Relaxed structures: ZnAlBO4

Biaxial strain was applied to ZnAlBO4 in the (001) plane. Positive strain is tensile. The atoms and the rest of the lattice relaxed, so that the only stress is the imposed one.

ZnAlBO4 (I-4), relaxed in vdW-DF-cx (VASP):
{"group": "I-4", "cell": {"a": 4.517, "c": 7.012}, "sites": [["Al", "2b", 0, 0, 0.5], ["B", "2d", 0, 0.5, 0.75], ["O", "8g", 0.1723, 0.2891, 0.6318], ["Zn", "2a", 0, 0, 0]]}

ZnAlBO4 (I-4), relaxed in vdW-DF3-opt1 (Quantum ESPRESSO):
{"group": "I-4", "cell": {"a": 4.507, "c": 7.007}, "sites": [["Al", "2b", 0, 0, 0.5], ["B", "2d", 0, 0.5, 0.75], ["O", "8g", 0.1724, 0.2897, 0.632], ["Zn", "2a", 0, 0, 0]]}

ZnAlBO4 (I-4), relaxed in r2SCAN+D4 (our DFT code):
{"group": "I-4", "cell": {"a": 4.489, "c": 6.973}, "sites": [["Al", "2b", 0, 0, 0.5], ["B", "2d", 0, 0.5, 0.75], ["O", "8g", 0.171, 0.2894, 0.6312], ["Zn", "2a", 0, 0, 0]]}

ZnAlBO4 (I-4), relaxed in LDA (CP2K):
{"group": "I-4", "cell": {"a": 4.457, "c": 6.946}, "sites": [["Al", "2b", 0, 0, 0.5], ["B", "2d", 0, 0.5, 0.75], ["O", "8g", 0.1731, 0.2891, 0.6316], ["Zn", "2a", 0, 0, 0]]}

ZnAlBO4 (I-4), -1.6% biaxial strain in the (001) plane, relaxed in r2SCAN (our DFT code):
{"group": "I-4", "cell": {"a": 4.426, "c": 7.14}, "sites": [["Al", "2b", 0, 0, 0.5], ["B", "2d", 0, 0.5, 0.75], ["O", "8g", 0.1725, 0.2878, 0.6326], ["Zn", "2a", 0, 0, 0]]}

ZnAlBO4 (I-4), -1.6% biaxial strain in the (001) plane, relaxed in PBEsol (our DFT code):
{"group": "I-4", "cell": {"a": 4.428, "c": 7.146}, "sites": [["Al", "2b", 0, 0, 0.5], ["B", "2d", 0, 0.5, 0.75], ["O", "8g", 0.1743, 0.2884, 0.633], ["Zn", "2a", 0, 0, 0]]}

ZnAlBO4 (I-4), -1.6% biaxial strain in the (001) plane, relaxed in vdW-DF-cx (VASP):
{"group": "I-4", "cell": {"a": 4.445, "c": 7.165}, "sites": [["Al", "2b", 0, 0, 0.5], ["B", "2d", 0, 0.5, 0.75], ["O", "8g", 0.1744, 0.2872, 0.6333], ["Zn", "2a", 0, 0, 0]]}

ZnAlBO4 (I-4), -1.6% biaxial strain in the (001) plane, relaxed in vdW-DF3-opt1 (Quantum ESPRESSO):
{"group": "I-4", "cell": {"a": 4.435, "c": 7.16}, "sites": [["Al", "2b", 0, 0, 0.5], ["B", "2d", 0, 0.5, 0.75], ["O", "8g", 0.1746, 0.2877, 0.6335], ["Zn", "2a", 0, 0, 0]]}

ZnAlBO4 (I-4), -1.6% biaxial strain in the (001) plane, relaxed in r2SCAN+D4 (our DFT code):
{"group": "I-4", "cell": {"a": 4.417, "c": 7.12}, "sites": [["Al", "2b", 0, 0, 0.5], ["B", "2d", 0, 0.5, 0.75], ["O", "8g", 0.1731, 0.2875, 0.6327], ["Zn", "2a", 0, 0, 0]]}

ZnAlBO4 (I-4), -1.6% biaxial strain in the (001) plane, relaxed in LDA (CP2K):
{"group": "I-4", "cell": {"a": 4.386, "c": 7.097}, "sites": [["Al", "2b", 0, 0, 0.5], ["B", "2d", 0, 0.5, 0.75], ["O", "8g", 0.1752, 0.2871, 0.6332], ["Zn", "2a", 0, 0, 0]]}

ZnAlBO4 (I-4), -0.8% biaxial strain in the (001) plane, relaxed in r2SCAN (our DFT code):
{"group": "I-4", "cell": {"a": 4.462, "c": 7.066}, "sites": [["Al", "2b", 0, 0, 0.5], ["B", "2d", 0, 0.5, 0.75], ["O", "8g", 0.1714, 0.2888, 0.6318], ["Zn", "2a", 0, 0, 0]]}

ZnAlBO4 (I-4), -0.8% biaxial strain in the (001) plane, relaxed in PBEsol (our DFT code):
{"group": "I-4", "cell": {"a": 4.464, "c": 7.07}, "sites": [["Al", "2b", 0, 0, 0.5], ["B", "2d", 0, 0.5, 0.75], ["O", "8g", 0.1732, 0.2893, 0.6323], ["Zn", "2a", 0, 0, 0]]}

ZnAlBO4 (I-4), -0.8% biaxial strain in the (001) plane, relaxed in vdW-DF-cx (VASP):
{"group": "I-4", "cell": {"a": 4.481, "c": 7.088}, "sites": [["Al", "2b", 0, 0, 0.5], ["B", "2d", 0, 0.5, 0.75], ["O", "8g", 0.1733, 0.2882, 0.6326], ["Zn", "2a", 0, 0, 0]]}

ZnAlBO4 (I-4), -0.8% biaxial strain in the (001) plane, relaxed in vdW-DF3-opt1 (Quantum ESPRESSO):
{"group": "I-4", "cell": {"a": 4.471, "c": 7.083}, "sites": [["Al", "2b", 0, 0, 0.5], ["B", "2d", 0, 0.5, 0.75], ["O", "8g", 0.1735, 0.2887, 0.6327], ["Zn", "2a", 0, 0, 0]]}

ZnAlBO4 (I-4), -0.8% biaxial strain in the (001) plane, relaxed in r2SCAN+D4 (our DFT code):
{"group": "I-4", "cell": {"a": 4.453, "c": 7.046}, "sites": [["Al", "2b", 0, 0, 0.5], ["B", "2d", 0, 0.5, 0.75], ["O", "8g", 0.1721, 0.2885, 0.632], ["Zn", "2a", 0, 0, 0]]}

ZnAlBO4 (I-4), -0.8% biaxial strain in the (001) plane, relaxed in LDA (CP2K):
{"group": "I-4", "cell": {"a": 4.421, "c": 7.021}, "sites": [["Al", "2b", 0, 0, 0.5], ["B", "2d", 0, 0.5, 0.75], ["O", "8g", 0.1741, 0.2881, 0.6324], ["Zn", "2a", 0, 0, 0]]}

ZnAlBO4 (I-4), +0.8% biaxial strain in the (001) plane, relaxed in r2SCAN (our DFT code):
{"group": "I-4", "cell": {"a": 4.534, "c": 6.92}, "sites": [["Al", "2b", 0, 0, 0.5], ["B", "2d", 0, 0.5, 0.75], ["O", "8g", 0.1693, 0.2905, 0.6303], ["Zn", "2a", 0, 0, 0]]}

ZnAlBO4 (I-4), +0.8% biaxial strain in the (001) plane, relaxed in PBEsol (our DFT code):
{"group": "I-4", "cell": {"a": 4.536, "c": 6.919}, "sites": [["Al", "2b", 0, 0, 0.5], ["B", "2d", 0, 0.5, 0.75], ["O", "8g", 0.1712, 0.2912, 0.6307], ["Zn", "2a", 0, 0, 0]]}

ZnAlBO4 (I-4), +0.8% biaxial strain in the (001) plane, relaxed in vdW-DF-cx (VASP):
{"group": "I-4", "cell": {"a": 4.553, "c": 6.935}, "sites": [["Al", "2b", 0, 0, 0.5], ["B", "2d", 0, 0.5, 0.75], ["O", "8g", 0.1713, 0.29, 0.631], ["Zn", "2a", 0, 0, 0]]}

ZnAlBO4 (I-4), +0.8% biaxial strain in the (001) plane, relaxed in vdW-DF3-opt1 (Quantum ESPRESSO):
{"group": "I-4", "cell": {"a": 4.544, "c": 6.931}, "sites": [["Al", "2b", 0, 0, 0.5], ["B", "2d", 0, 0.5, 0.75], ["O", "8g", 0.1714, 0.2906, 0.6312], ["Zn", "2a", 0, 0, 0]]}

ZnAlBO4 (I-4), +0.8% biaxial strain in the (001) plane, relaxed in r2SCAN+D4 (our DFT code):
{"group": "I-4", "cell": {"a": 4.525, "c": 6.9}, "sites": [["Al", "2b", 0, 0, 0.5], ["B", "2d", 0, 0.5, 0.75], ["O", "8g", 0.17, 0.2903, 0.6305], ["Zn", "2a", 0, 0, 0]]}

ZnAlBO4 (I-4), +0.8% biaxial strain in the (001) plane, relaxed in LDA (CP2K):
{"group": "I-4", "cell": {"a": 4.493, "c": 6.87}, "sites": [["Al", "2b", 0, 0, 0.5], ["B", "2d", 0, 0.5, 0.75], ["O", "8g", 0.1721, 0.29, 0.6308], ["Zn", "2a", 0, 0, 0]]}

ZnAlBO4 (I-4), +1.6% biaxial strain in the (001) plane, relaxed in r2SCAN (our DFT code):
{"group": "I-4", "cell": {"a": 4.57, "c": 6.848}, "sites": [["Al", "2b", 0, 0, 0.5], ["B", "2d", 0, 0.5, 0.75], ["O", "8g", 0.1682, 0.2914, 0.6295], ["Zn", "2a", 0, 0, 0]]}

ZnAlBO4 (I-4), +1.6% biaxial strain in the (001) plane, relaxed in PBEsol (our DFT code):
{"group": "I-4", "cell": {"a": 4.572, "c": 6.844}, "sites": [["Al", "2b", 0, 0, 0.5], ["B", "2d", 0, 0.5, 0.75], ["O", "8g", 0.1701, 0.292, 0.6299], ["Zn", "2a", 0, 0, 0]]}

ZnAlBO4 (I-4), +1.6% biaxial strain in the (001) plane, relaxed in vdW-DF-cx (VASP):
{"group": "I-4", "cell": {"a": 4.589, "c": 6.86}, "sites": [["Al", "2b", 0, 0, 0.5], ["B", "2d", 0, 0.5, 0.75], ["O", "8g", 0.1702, 0.2909, 0.6302], ["Zn", "2a", 0, 0, 0]]}

ZnAlBO4 (I-4), +1.6% biaxial strain in the (001) plane, relaxed in vdW-DF3-opt1 (Quantum ESPRESSO):
{"group": "I-4", "cell": {"a": 4.58, "c": 6.857}, "sites": [["Al", "2b", 0, 0, 0.5], ["B", "2d", 0, 0.5, 0.75], ["O", "8g", 0.1704, 0.2915, 0.6303], ["Zn", "2a", 0, 0, 0]]}

ZnAlBO4 (I-4), +1.6% biaxial strain in the (001) plane, relaxed in r2SCAN+D4 (our DFT code):
{"group": "I-4", "cell": {"a": 4.561, "c": 6.829}, "sites": [["Al", "2b", 0, 0, 0.5], ["B", "2d", 0, 0.5, 0.75], ["O", "8g", 0.1689, 0.2911, 0.6297], ["Zn", "2a", 0, 0, 0]]}

ZnAlBO4 (I-4), +1.6% biaxial strain in the (001) plane, relaxed in LDA (CP2K):
{"group": "I-4", "cell": {"a": 4.528, "c": 6.795}, "sites": [["Al", "2b", 0, 0, 0.5], ["B", "2d", 0, 0.5, 0.75], ["O", "8g", 0.1711, 0.291, 0.63], ["Zn", "2a", 0, 0, 0]]}

ZnAlBO4 (I-4), +1.6% biaxial strain in the (001) plane, other dimensions held, relaxed in r2SCAN (our DFT code):
{"group": "I-4", "cell": {"a": 4.57, "c": 6.993}, "sites": [["Al", "2b", 0, 0, 0.5], ["B", "2d", 0, 0.5, 0.75], ["O", "8g", 0.1668, 0.2915, 0.6297], ["Zn", "2a", 0, 0, 0]]}

ZnAlBO4 (I-4), +1.6% biaxial strain in the (001) plane, other dimensions held, relaxed in PBEsol (our DFT code):
{"group": "I-4", "cell": {"a": 4.572, "c": 6.994}, "sites": [["Al", "2b", 0, 0, 0.5], ["B", "2d", 0, 0.5, 0.75], ["O", "8g", 0.1686, 0.2922, 0.63], ["Zn", "2a", 0, 0, 0]]}

ZnAlBO4 (I-4), +1.6% biaxial strain in the (001) plane, other dimensions held, relaxed in vdW-DF-cx (VASP):
{"group": "I-4", "cell": {"a": 4.589, "c": 7.012}, "sites": [["Al", "2b", 0, 0, 0.5], ["B", "2d", 0, 0.5, 0.75], ["O", "8g", 0.1687, 0.291, 0.6303], ["Zn", "2a", 0, 0, 0]]}

ZnAlBO4 (I-4), +1.6% biaxial strain in the (001) plane, other dimensions held, relaxed in vdW-DF3-opt1 (Quantum ESPRESSO):
{"group": "I-4", "cell": {"a": 4.58, "c": 7.007}, "sites": [["Al", "2b", 0, 0, 0.5], ["B", "2d", 0, 0.5, 0.75], ["O", "8g", 0.1688, 0.2916, 0.6304], ["Zn", "2a", 0, 0, 0]]}

ZnAlBO4 (I-4), +1.6% biaxial strain in the (001) plane, other dimensions held, relaxed in r2SCAN+D4 (our DFT code):
{"group": "I-4", "cell": {"a": 4.561, "c": 6.973}, "sites": [["Al", "2b", 0, 0, 0.5], ["B", "2d", 0, 0.5, 0.75], ["O", "8g", 0.1675, 0.2912, 0.6298], ["Zn", "2a", 0, 0, 0]]}

ZnAlBO4 (I-4), +1.6% biaxial strain in the (001) plane, other dimensions held, relaxed in LDA (CP2K):
{"group": "I-4", "cell": {"a": 4.528, "c": 6.946}, "sites": [["Al", "2b", 0, 0, 0.5], ["B", "2d", 0, 0.5, 0.75], ["O", "8g", 0.1697, 0.2913, 0.63], ["Zn", "2a", 0, 0, 0]]}
